Tetragonal Zr2CoNiSb2 from first principles

The starting structure is a guess, made by putting other elements into another crystal's structure, and relaxing or resizing it with learned potentials.

How was it computed?
r2SCAN: meta-GGA DFT (our DFT code), gave the structure
HSE06: hybrid DFT (our DFT code), at the r2SCAN geometry
PBEsol: plane-wave DFT (our DFT code), relaxed for itself
MACE-MPA-0: machine-learned potential, relaxed for itself

Computing times, on virtual CPUs of a shared Intel Xeon server
Method | k-points | One run
r2SCAN (our DFT code) | 8×8×8 | 2.1 min on 4 CPUs
r2SCAN (VASP) | 8×8×8 | not given
PBEsol (our DFT code) | 8×8×8 | 90 s on 4 CPUs
r2SCAN+rVV10 (our DFT code) | 8×8×8 | 87 s on 4 CPUs
HSE06 (our DFT code) | 8×8×8 | 3.8 min on 16 CPUs
HISS (our DFT code) | 8×8×8 | 4 min on 16 CPUs
MACE-MPA-0 | n/a | under 1 s on 1 CPU
PBEsol+DMFT (w2dynamics) | 6×6×6 | not given
One run is the wall time to compute the 12-atom cell from scratch, at fixed geometry with those k-points, plus any analysis of its bands, orbitals and charges, which differs between methods. DMFT's k-points and times are for primitive cells, which can have fewer atoms, and one run covers its bands and all the iterations of its loop.

The properties listed below are for a state with no moment on Co or Ni. HSE06 tends to make a metal's bands too wide and its moments too large, so a GGA is often nearer to measurement. The density of states is a broadened average over interpolated bands, and can be 20% or more from the value at the Fermi level itself.

Where are the atoms?
{"space_group": "I-42d (No. 122)", "abc_angstrom": [6.091, 6.091, 12.176], "angles": [90, 90, 90], "sites": [["Co", "4a", 0, 0, 0], ["Ni", "4b", 0, 0, 0.5], ["Zr", "8d", 0.25, 0.2551, 0.375], ["Sb", "8d", 0.2505, 0.25, 0.125]]}

What does the calculation predict?
Property | r2SCAN | HSE06 | PBEsol | MACE-MPA-0
Formation energy (eV/atom) | −0.731 | n/a | −0.742 | −0.754
Volume per atom (Å³) | 18.82 | n/a | 18.40 | 18.77
Bulk modulus (GPa) | n/a | n/a | n/a | 166
Density of states within 0.4 eV of E_F (states/eV per atom) | 0.45 | 0.35 | 0.47 | n/a

It has no band gap in r2SCAN, and the states at the Fermi level are mainly Zr d and Co d. It has none in HSE06 or HISS either. Dynamical mean-field theory (PBEsol+DMFT in w2dynamics; U = 7.3 eV and J = 0.88 eV on Co d; a static U of 2 eV on Sb p) describes the paramagnet at 600 K. Such results depend on U and J, and some true Mott insulators stay metals. The paramagnet is a Fermi liquid. It has a mass enhancement of 1.1 and no large unscreened d moment.

What is known of its stability?
At 0 K, MACE-MPA-0 finds no imaginary vibration at the zone centre.